Relaxed structures from a DFT study of the reaction H* + H* → H2(g) (recombinative desorption) at neighbouring atoms of two dimers in one row (Ge-H and Ge-H) on otherwise clean Si0.5Ge0.5(001)-2×1, strained to the lattice of Si (−2.0%)

They can include metastable forms and reference structures, such as a clean host or a free molecule. Learned potentials proposed many of the starting structures, and made any amorphous part.

A slab (Ge58H34Si54), relaxed in r2SCAN+rVV10 with the first 64 atoms held:
146
Lattice="15.3748 0 0 0 15.3748 0 0 0 22.5" pbc="T T F"
H 1.922 0.803 6.033
H 5.766 0.766 6
H 9.609 0.803 6.033
H 13.453 0.766 6
H 1.922 3.04 6.033
H 9.609 3.04 6.033
H 5.766 3.078 6
H 13.453 3.078 6
H 1.922 4.647 6.033
H 5.766 4.647 6.033
H 9.609 4.61 6
H 13.453 4.61 6
H 1.922 6.884 6.033
H 5.766 6.884 6.033
H 9.609 6.921 6
H 13.453 6.921 6
H 1.922 8.453 6
H 5.766 8.453 6
H 9.609 8.453 6
H 13.453 8.491 6.033
H 13.453 10.728 6.033
H 1.922 10.765 6
H 5.766 10.765 6
H 9.609 10.765 6
H 1.922 12.335 6.033
H 5.766 12.335 6.033
H 9.609 12.297 6
H 13.453 12.335 6.033
H 1.922 14.571 6.033
H 5.766 14.571 6.033
H 9.609 14.609 6
H 13.453 14.571 6.033
Si 1.922 1.922 7.018
Ge 5.766 1.922 7.018
Si 9.609 1.922 7.018
Ge 13.453 1.922 7.018
Si 1.922 5.766 7.018
Si 5.766 5.766 7.018
Ge 9.609 5.766 7.018
Ge 13.453 5.766 7.018
Ge 1.922 9.609 7.018
Ge 5.766 9.609 7.018
Ge 9.609 9.609 7.018
Si 13.453 9.609 7.018
Si 1.922 13.453 7.018
Si 5.766 13.453 7.018
Ge 9.609 13.453 7.018
Si 13.453 13.453 7.018
Si 0 1.922 8.424
Ge 3.844 1.922 8.424
Si 7.687 1.922 8.424
Ge 11.531 1.922 8.424
Ge 0 5.766 8.424
Si 3.844 5.766 8.424
Ge 7.687 5.766 8.424
Ge 11.531 5.766 8.424
Ge 0 9.609 8.424
Si 3.844 9.609 8.424
Si 7.687 9.609 8.424
Si 11.531 9.609 8.424
Ge 0 13.453 8.424
Ge 3.844 13.453 8.424
Si 7.687 13.453 8.424
Si 11.531 13.453 8.424
Si 7.669 -0.001 9.792
Si 15.317 0.027 9.818
Ge 7.68 3.818 9.837
Si 11.6 3.845 9.835
Ge 15.327 3.818 9.848
Si 3.891 3.868 9.787
Ge 3.831 7.689 9.822
Ge 7.662 7.716 9.84
Ge 11.542 7.718 9.844
Si 15.352 7.688 9.821
Si 0 11.531 9.814
Ge 3.886 11.503 9.839
Si 7.698 11.527 9.768
Si 11.556 11.529 9.78
Ge 11.547 15.344 9.859
Ge 3.833 15.371 9.874
Ge 1.977 3.814 11.145
Si 1.872 7.715 11.145
Si 1.913 11.509 11.122
Si 9.618 11.518 11.08
Si 1.848 0.024 11.15
Ge 9.67 3.828 11.184
Si 9.597 7.74 11.164
Si 9.565 15.34 11.154
Si 13.458 0.001 11.304
Ge 5.75 3.842 11.311
Si 13.436 3.847 11.319
Ge 5.74 7.708 11.342
Ge 13.482 7.713 11.312
Ge 5.844 11.517 11.304
Ge 13.47 11.542 11.263
Ge 5.791 15.351 11.321
Si 1.919 1.894 12.521
Si 9.587 1.863 12.51
Ge 1.919 5.786 12.54
Ge 9.665 5.822 12.536
Si 1.91 9.626 12.473
Si 9.607 9.647 12.471
Ge 1.904 13.445 12.5
Si 9.561 13.404 12.45
Si 13.443 1.925 12.687
Si 13.483 13.468 12.716
Ge 5.71 1.914 12.807
Ge 5.758 5.766 12.815
Ge 13.464 5.762 12.817
Si 13.477 9.639 12.754
Ge 5.809 13.428 12.841
Ge 5.788 9.619 12.853
Ge 0.042 1.873 14.042
Ge 11.459 2.087 14.034
Si 0.1 9.547 14.002
Si 7.88 9.629 14.04
Ge 11.437 9.638 13.995
Si 3.685 9.7 14.035
Ge 11.441 13.204 13.958
Ge 7.778 1.747 14.11
Si 3.68 1.991 14.082
Si 0.092 5.924 14.125
Ge 7.806 5.853 14.132
Si 3.746 13.266 14.084
Si 7.875 13.445 14.074
Si 0.04 13.569 14.074
Ge 3.762 5.635 14.221
Ge 11.444 5.97 14.18
Si 0.952 3.902 14.848
Si 2.802 7.699 14.819
Si 0.947 11.565 14.783
Ge 10.468 15.323 14.849
Ge 2.853 15.3 14.885
Ge 8.79 3.8 14.964
Ge 8.559 7.792 15.447
Ge 8.503 11.53 15.373
Si 0.577 7.773 15.528
Si 11.064 3.901 15.647
Si 8.221 15.259 15.606
Ge 0.471 -0.001 15.691
Ge 3.217 11.479 15.667
Ge 3.209 3.74 15.752
Ge 11.003 11.476 15.82
Ge 11.056 7.856 15.877
H 7.707 7.825 16.732
H 7.694 11.505 16.684

A slab (Ge58H34Si54), relaxed in r2SCAN+rVV10 with the first 64 atoms held:
146
Lattice="15.3748 0 0 0 15.3748 0 0 0 22.5" pbc="T T F"
H 1.922 0.803 6.033
H 5.766 0.766 6
H 9.609 0.803 6.033
H 13.453 0.766 6
H 1.922 3.04 6.033
H 9.609 3.04 6.033
H 5.766 3.078 6
H 13.453 3.078 6
H 1.922 4.647 6.033
H 5.766 4.647 6.033
H 9.609 4.61 6
H 13.453 4.61 6
H 1.922 6.884 6.033
H 5.766 6.884 6.033
H 9.609 6.921 6
H 13.453 6.921 6
H 1.922 8.453 6
H 5.766 8.453 6
H 9.609 8.453 6
H 13.453 8.491 6.033
H 13.453 10.728 6.033
H 1.922 10.765 6
H 5.766 10.765 6
H 9.609 10.765 6
H 1.922 12.335 6.033
H 5.766 12.335 6.033
H 9.609 12.297 6
H 13.453 12.335 6.033
H 1.922 14.571 6.033
H 5.766 14.571 6.033
H 9.609 14.609 6
H 13.453 14.571 6.033
Si 1.922 1.922 7.018
Ge 5.766 1.922 7.018
Si 9.609 1.922 7.018
Ge 13.453 1.922 7.018
Si 1.922 5.766 7.018
Si 5.766 5.766 7.018
Ge 9.609 5.766 7.018
Ge 13.453 5.766 7.018
Ge 1.922 9.609 7.018
Ge 5.766 9.609 7.018
Ge 9.609 9.609 7.018
Si 13.453 9.609 7.018
Si 1.922 13.453 7.018
Si 5.766 13.453 7.018
Ge 9.609 13.453 7.018
Si 13.453 13.453 7.018
Si 0 1.922 8.424
Ge 3.844 1.922 8.424
Si 7.687 1.922 8.424
Ge 11.531 1.922 8.424
Ge 0 5.766 8.424
Si 3.844 5.766 8.424
Ge 7.687 5.766 8.424
Ge 11.531 5.766 8.424
Ge 0 9.609 8.424
Si 3.844 9.609 8.424
Si 7.687 9.609 8.424
Si 11.531 9.609 8.424
Ge 0 13.453 8.424
Ge 3.844 13.453 8.424
Si 7.687 13.453 8.424
Si 11.531 13.453 8.424
Si 7.699 0.001 9.779
Si 15.342 0.025 9.81
Ge 7.634 3.817 9.847
Si 11.56 3.839 9.834
Ge 15.286 3.813 9.844
Si 3.855 3.87 9.793
Si 0.011 7.692 9.827
Ge 3.883 7.69 9.818
Ge 3.844 11.502 9.84
Si 7.662 11.528 9.769
Si 11.535 11.529 9.77
Si 15.352 11.532 9.81
Ge 3.867 0.002 9.865
Ge 7.711 7.715 9.851
Ge 11.578 7.719 9.854
Ge 11.578 15.342 9.864
Si 1.884 0.032 11.125
Ge 1.923 3.818 11.144
Si 1.927 7.723 11.13
Si 1.872 11.513 11.137
Si 9.591 11.501 11.059
Si 9.59 15.339 11.147
Ge 9.623 3.801 11.186
Si 9.65 7.723 11.199
Ge 13.442 11.538 11.248
Ge 5.833 0.006 11.301
Si 13.389 3.819 11.313
Ge 5.696 3.862 11.335
Ge 5.795 7.704 11.35
Ge 13.523 7.713 11.333
Ge 5.793 11.52 11.304
Si 13.503 15.36 11.309
Si 9.601 13.389 12.412
Si 9.602 1.843 12.533
Si 1.928 1.889 12.508
Ge 1.915 5.801 12.522
Si 1.908 9.618 12.48
Si 9.61 9.655 12.482
Ge 1.9 13.472 12.486
Ge 9.593 5.783 12.562
Si 13.437 1.901 12.695
Si 13.476 13.446 12.727
Ge 5.718 1.919 12.819
Ge 13.478 5.733 12.794
Si 13.48 9.656 12.76
Ge 5.767 13.456 12.801
Ge 5.795 5.784 12.858
Ge 5.787 9.626 12.858
Ge 0.05 2.038 14.026
Si 3.686 9.516 14.047
Si 0.101 9.713 14.012
Si 7.877 9.656 14.048
Ge 11.441 9.821 14.002
Ge 11.418 13.303 13.95
Si 7.852 13.406 13.981
Si 3.675 1.789 14.076
Ge 11.464 1.779 14.063
Si 0.105 5.638 14.122
Si 0.049 13.271 14.052
Si 3.726 13.624 14.087
Ge 7.78 2.032 14.154
Ge 7.824 5.749 14.216
Ge 3.752 5.955 14.181
Ge 11.47 5.995 14.167
Si 10.508 3.882 14.848
Si 0.951 7.693 14.803
Ge 2.819 11.573 14.849
Si 8.78 15.366 14.84
Ge 2.815 3.853 14.914
Ge 0.911 15.313 14.903
Ge 8.499 7.782 15.422
Ge 8.524 11.561 15.382
Si 0.523 11.489 15.54
Si 0.516 3.835 15.605
Si 3.147 7.806 15.607
Ge 3.288 0.013 15.723
Ge 11.026 15.228 15.73
Ge 8.3 3.853 15.806
Ge 10.999 7.896 15.842
Ge 11.018 11.575 15.853
H 7.714 7.878 16.745
H 7.668 11.601 16.663

A slab (Ge58H34Si54), relaxed in r2SCAN+rVV10 with the first 64 atoms held:
146
Lattice="15.3748 0 0 0 15.3748 0 0 0 25" pbc="T T F"
H 1.922 0.803 6.033
H 5.766 0.766 6
H 9.609 0.803 6.033
H 13.453 0.766 6
H 1.922 3.04 6.033
H 9.609 3.04 6.033
H 5.766 3.078 6
H 13.453 3.078 6
H 1.922 4.647 6.033
H 5.766 4.647 6.033
H 9.609 4.61 6
H 13.453 4.61 6
H 1.922 6.884 6.033
H 5.766 6.884 6.033
H 9.609 6.921 6
H 13.453 6.921 6
H 1.922 8.453 6
H 5.766 8.453 6
H 9.609 8.453 6
H 13.453 8.491 6.033
H 13.453 10.728 6.033
H 1.922 10.765 6
H 5.766 10.765 6
H 9.609 10.765 6
H 1.922 12.335 6.033
H 5.766 12.335 6.033
H 9.609 12.297 6
H 13.453 12.335 6.033
H 1.922 14.571 6.033
H 5.766 14.571 6.033
H 9.609 14.609 6
H 13.453 14.571 6.033
Si 1.922 1.922 7.018
Ge 5.766 1.922 7.018
Si 9.609 1.922 7.018
Ge 13.453 1.922 7.018
Si 1.922 5.766 7.018
Si 5.766 5.766 7.018
Ge 9.609 5.766 7.018
Ge 13.453 5.766 7.018
Ge 1.922 9.609 7.018
Ge 5.766 9.609 7.018
Ge 9.609 9.609 7.018
Si 13.453 9.609 7.018
Si 1.922 13.453 7.018
Si 5.766 13.453 7.018
Ge 9.609 13.453 7.018
Si 13.453 13.453 7.018
Si 0 1.922 8.424
Ge 3.844 1.922 8.424
Si 7.687 1.922 8.424
Ge 11.531 1.922 8.424
Ge 0 5.766 8.424
Si 3.844 5.766 8.424
Ge 7.687 5.766 8.424
Ge 11.531 5.766 8.424
Ge 0 9.609 8.424
Si 3.844 9.609 8.424
Si 7.687 9.609 8.424
Si 11.531 9.609 8.424
Ge 0 13.453 8.424
Ge 3.844 13.453 8.424
Si 7.687 13.453 8.424
Si 11.531 13.453 8.424
Si 7.699 0.001 9.779
Si 15.342 0.025 9.81
Ge 7.634 3.817 9.848
Si 11.56 3.839 9.834
Ge 15.286 3.813 9.844
Si 3.855 3.87 9.793
Si 0.012 7.692 9.827
Ge 3.883 7.69 9.818
Ge 3.844 11.502 9.841
Si 7.663 11.527 9.769
Si 11.536 11.529 9.77
Si 15.352 11.532 9.81
Ge 3.866 0.002 9.865
Ge 7.711 7.715 9.851
Ge 11.579 7.719 9.854
Ge 11.578 15.342 9.864
Si 1.884 0.032 11.125
Ge 1.923 3.82 11.144
Si 1.928 7.725 11.13
Si 1.872 11.514 11.137
Si 9.592 11.501 11.059
Si 9.59 15.338 11.147
Ge 9.623 3.8 11.187
Si 9.649 7.722 11.198
Ge 13.441 11.538 11.249
Ge 5.833 0.006 11.301
Si 13.389 3.819 11.313
Ge 5.696 3.863 11.336
Ge 5.795 7.705 11.35
Ge 13.524 7.713 11.332
Ge 5.794 11.52 11.304
Si 13.503 15.359 11.31
Si 9.603 13.388 12.411
Si 9.602 1.841 12.534
Si 1.928 1.89 12.506
Ge 1.916 5.801 12.521
Si 1.908 9.62 12.48
Si 9.61 9.654 12.481
Ge 1.901 13.473 12.488
Ge 9.594 5.783 12.562
Si 13.437 1.901 12.695
Si 13.476 13.446 12.728
Ge 5.717 1.919 12.819
Ge 13.479 5.733 12.794
Si 13.479 9.655 12.761
Ge 5.768 13.456 12.801
Ge 5.795 5.785 12.858
Ge 5.787 9.627 12.858
Ge 0.051 2.037 14.025
Si 3.686 9.517 14.047
Si 0.101 9.713 14.012
Si 7.877 9.658 14.048
Ge 11.439 9.806 14.003
Ge 11.417 13.3 13.95
Si 7.854 13.408 13.979
Si 3.675 1.789 14.075
Ge 11.465 1.779 14.064
Si 0.106 5.638 14.122
Si 0.049 13.27 14.053
Si 3.727 13.624 14.087
Ge 7.778 2.035 14.156
Ge 7.825 5.752 14.216
Ge 3.752 5.955 14.182
Ge 11.471 5.995 14.166
Si 10.51 3.883 14.848
Si 0.952 7.693 14.801
Si 8.78 15.37 14.838
Ge 2.814 3.853 14.913
Ge 2.821 11.573 14.851
Ge 0.912 15.312 14.902
Ge 8.5 7.785 15.423
Ge 8.526 11.564 15.381
Si 0.523 11.488 15.542
Si 0.515 3.835 15.604
Si 3.147 7.807 15.605
Ge 3.289 0.013 15.723
Ge 11.025 15.228 15.73
Ge 8.302 3.856 15.806
Ge 11.001 7.895 15.845
Ge 11.02 11.575 15.851
H 7.712 7.878 16.745
H 7.67 11.603 16.662

A slab (Ge58H36Si54), relaxed in r2SCAN+rVV10 with the first 64 atoms held:
148
Lattice="15.3748 0 0 0 15.3748 0 0 0 25" pbc="T T F"
H 1.922 0.803 6.033
H 5.766 0.766 6
H 9.609 0.803 6.033
H 13.453 0.766 6
H 1.922 3.04 6.033
H 9.609 3.04 6.033
H 5.766 3.078 6
H 13.453 3.078 6
H 1.922 4.647 6.033
H 5.766 4.647 6.033
H 9.609 4.61 6
H 13.453 4.61 6
H 1.922 6.884 6.033
H 5.766 6.884 6.033
H 9.609 6.921 6
H 13.453 6.921 6
H 1.922 8.453 6
H 5.766 8.453 6
H 9.609 8.453 6
H 13.453 8.491 6.033
H 13.453 10.728 6.033
H 1.922 10.765 6
H 5.766 10.765 6
H 9.609 10.765 6
H 1.922 12.335 6.033
H 5.766 12.335 6.033
H 9.609 12.297 6
H 13.453 12.335 6.033
H 1.922 14.571 6.033
H 5.766 14.571 6.033
H 9.609 14.609 6
H 13.453 14.571 6.033
Si 1.922 1.922 7.018
Ge 5.766 1.922 7.018
Si 9.609 1.922 7.018
Ge 13.453 1.922 7.018
Si 1.922 5.766 7.018
Si 5.766 5.766 7.018
Ge 9.609 5.766 7.018
Ge 13.453 5.766 7.018
Ge 1.922 9.609 7.018
Ge 5.766 9.609 7.018
Ge 9.609 9.609 7.018
Si 13.453 9.609 7.018
Si 1.922 13.453 7.018
Si 5.766 13.453 7.018
Ge 9.609 13.453 7.018
Si 13.453 13.453 7.018
Si 0 1.922 8.424
Ge 3.844 1.922 8.424
Si 7.687 1.922 8.424
Ge 11.531 1.922 8.424
Ge 0 5.766 8.424
Si 3.844 5.766 8.424
Ge 7.687 5.766 8.424
Ge 11.531 5.766 8.424
Ge 0 9.609 8.424
Si 3.844 9.609 8.424
Si 7.687 9.609 8.424
Si 11.531 9.609 8.424
Ge 0 13.453 8.424
Ge 3.844 13.453 8.424
Si 7.687 13.453 8.424
Si 11.531 13.453 8.424
Si 7.695 0.003 9.778
Si 15.343 0.028 9.805
Ge 7.631 3.818 9.844
Si 11.56 3.839 9.83
Ge 15.293 3.812 9.836
Si 3.853 3.87 9.788
Si 0.014 7.687 9.82
Ge 3.882 7.688 9.815
Ge 7.705 7.713 9.848
Ge 3.842 11.503 9.838
Si 7.676 11.528 9.786
Si 11.532 11.529 9.774
Si 15.338 11.534 9.819
Ge 3.866 0.003 9.863
Ge 11.574 7.717 9.851
Ge 11.577 15.344 9.864
Si 1.883 0.033 11.121
Ge 1.924 3.817 11.142
Si 1.928 7.721 11.126
Si 1.868 11.515 11.133
Si 9.605 11.516 11.098
Si 9.584 15.351 11.146
Ge 9.62 3.796 11.178
Si 9.642 7.72 11.194
Ge 5.829 0.009 11.299
Si 13.4 3.809 11.296
Ge 5.689 3.857 11.327
Ge 5.79 7.696 11.347
Ge 13.528 7.707 11.319
Ge 5.79 11.525 11.301
Ge 13.425 11.546 11.271
Si 13.511 15.37 11.304
Si 9.614 13.423 12.439
Si 1.926 1.888 12.506
Si 9.591 1.851 12.539
Ge 1.925 5.8 12.519
Ge 9.603 5.776 12.547
Si 1.906 9.618 12.471
Si 9.606 9.64 12.493
Ge 1.896 13.473 12.483
Si 13.436 1.908 12.686
Si 13.5 9.634 12.733
Si 13.471 13.475 12.72
Ge 5.713 1.921 12.808
Ge 13.521 5.72 12.76
Ge 5.792 5.771 12.842
Ge 5.761 9.625 12.833
Ge 5.755 13.461 12.79
Ge 0.047 2.036 14.022
Si 3.676 9.516 14.042
Si 7.839 9.643 14.038
Ge 11.47 9.63 13.994
Si 0.105 9.703 14.004
Si 0.042 13.277 14.043
Si 7.831 13.445 13.985
Ge 11.433 13.569 13.987
Si 3.675 1.788 14.069
Ge 11.466 1.816 14.056
Si 0.119 5.629 14.124
Ge 11.509 5.777 14.128
Si 3.72 13.628 14.084
Ge 7.761 2.025 14.156
Ge 7.825 5.68 14.192
Ge 3.76 5.948 14.179
Si 8.755 0.016 14.837
Si 0.959 7.686 14.799
Ge 2.813 11.576 14.842
Ge 2.817 3.848 14.913
Si 10.521 3.8 14.889
Ge 0.91 15.313 14.9
Ge 8.44 11.565 15.312
Ge 10.915 11.594 15.286
Ge 8.373 7.738 15.358
Ge 10.85 7.742 15.375
Si 0.515 11.489 15.525
Si 0.518 3.826 15.606
Si 3.155 7.802 15.602
Ge 3.286 0.016 15.72
Ge 11.028 15.348 15.695
Ge 8.277 3.827 15.811
H 7.831 11.595 16.72
H 11.493 11.591 16.709
H 7.831 7.821 16.792
H 11.467 7.785 16.779

A slab (Ge58H34Si54), relaxed in r2SCAN+rVV10 with the first 64 atoms held:
146
Lattice="15.3748 0 0 0 15.3748 0 0 0 25" pbc="T T F"
H 1.922 0.803 6.033
H 5.766 0.766 6
H 9.609 0.803 6.033
H 13.453 0.766 6
H 1.922 3.04 6.033
H 9.609 3.04 6.033
H 5.766 3.078 6
H 13.453 3.078 6
H 1.922 4.647 6.033
H 5.766 4.647 6.033
H 9.609 4.61 6
H 13.453 4.61 6
H 1.922 6.884 6.033
H 5.766 6.884 6.033
H 9.609 6.921 6
H 13.453 6.921 6
H 1.922 8.453 6
H 5.766 8.453 6
H 9.609 8.453 6
H 13.453 8.491 6.033
H 13.453 10.728 6.033
H 1.922 10.765 6
H 5.766 10.765 6
H 9.609 10.765 6
H 1.922 12.335 6.033
H 5.766 12.335 6.033
H 9.609 12.297 6
H 13.453 12.335 6.033
H 1.922 14.571 6.033
H 5.766 14.571 6.033
H 9.609 14.609 6
H 13.453 14.571 6.033
Si 1.922 1.922 7.018
Ge 5.766 1.922 7.018
Si 9.609 1.922 7.018
Ge 13.453 1.922 7.018
Si 1.922 5.766 7.018
Si 5.766 5.766 7.018
Ge 9.609 5.766 7.018
Ge 13.453 5.766 7.018
Ge 1.922 9.609 7.018
Ge 5.766 9.609 7.018
Ge 9.609 9.609 7.018
Si 13.453 9.609 7.018
Si 1.922 13.453 7.018
Si 5.766 13.453 7.018
Ge 9.609 13.453 7.018
Si 13.453 13.453 7.018
Si 0 1.922 8.424
Ge 3.844 1.922 8.424
Si 7.687 1.922 8.424
Ge 11.531 1.922 8.424
Ge 0 5.766 8.424
Si 3.844 5.766 8.424
Ge 7.687 5.766 8.424
Ge 11.531 5.766 8.424
Ge 0 9.609 8.424
Si 3.844 9.609 8.424
Si 7.687 9.609 8.424
Si 11.531 9.609 8.424
Ge 0 13.453 8.424
Ge 3.844 13.453 8.424
Si 7.687 13.453 8.424
Si 11.531 13.453 8.424
Si 7.69 0.001 9.775
Si 15.35 0.03 9.797
Ge 7.625 3.818 9.845
Si 11.554 3.837 9.834
Ge 15.284 3.813 9.84
Si 3.848 3.871 9.79
Si 0.022 7.685 9.816
Ge 3.887 7.687 9.814
Ge 3.842 11.502 9.835
Si 7.674 11.527 9.789
Si 11.53 11.528 9.774
Si 15.338 11.531 9.819
Ge 3.862 0.004 9.858
Ge 7.718 7.718 9.862
Ge 11.584 7.719 9.855
Ge 11.58 15.344 9.86
Si 1.883 0.035 11.12
Ge 1.918 3.82 11.142
Si 1.933 7.717 11.125
Si 1.869 11.512 11.131
Si 9.606 11.503 11.103
Si 9.584 15.361 11.136
Ge 9.611 3.804 11.183
Si 9.664 7.715 11.218
Ge 5.821 0.018 11.292
Si 13.52 0.007 11.286
Si 13.391 3.817 11.305
Ge 5.684 3.867 11.328
Ge 5.79 7.69 11.347
Ge 13.544 7.685 11.314
Ge 5.786 11.517 11.303
Ge 13.421 11.532 11.268
Si 9.584 13.423 12.425
Si 9.588 1.849 12.537
Si 1.92 1.89 12.506
Ge 1.918 5.8 12.524
Si 1.904 9.615 12.468
Si 9.595 9.65 12.534
Ge 1.893 13.472 12.475
Ge 9.607 5.772 12.578
Si 13.432 1.908 12.683
Si 13.501 9.615 12.723
Si 13.502 13.479 12.681
Ge 5.703 1.928 12.801
Ge 13.482 5.718 12.786
Ge 5.75 9.614 12.835
Ge 5.728 13.467 12.772
Ge 5.798 5.775 12.855
Ge 11.473 13.641 13.942
Ge 11.46 1.833 14.049
Ge 0.04 2.039 14.022
Si 3.668 9.508 14.045
Si 0.102 9.692 13.997
Si 0.046 13.278 14.038
Si 7.794 13.474 13.967
Si 3.669 1.792 14.068
Si 0.102 5.629 14.121
Ge 11.52 9.381 14.051
Si 7.811 9.583 14.06
Si 3.708 13.627 14.083
Ge 7.744 2.062 14.151
Ge 7.825 5.727 14.21
Ge 11.491 5.892 14.193
Ge 3.757 5.951 14.181
Si 8.721 0.046 14.815
Si 0.951 7.677 14.805
Ge 10.809 11.521 14.82
Ge 2.804 11.57 14.836
Ge 2.812 3.853 14.912
Si 10.553 3.856 14.85
Ge 0.907 15.318 14.895
Ge 8.371 11.563 15.253
Ge 8.471 7.74 15.413
Si 0.504 11.483 15.516
Si 0.513 3.83 15.604
Si 3.146 7.799 15.609
Ge 3.283 0.018 15.718
Ge 10.996 15.367 15.696
Ge 8.311 3.85 15.79
Ge 11.006 7.714 15.825
H 8.016 11.624 16.741
H 7.725 7.818 16.759
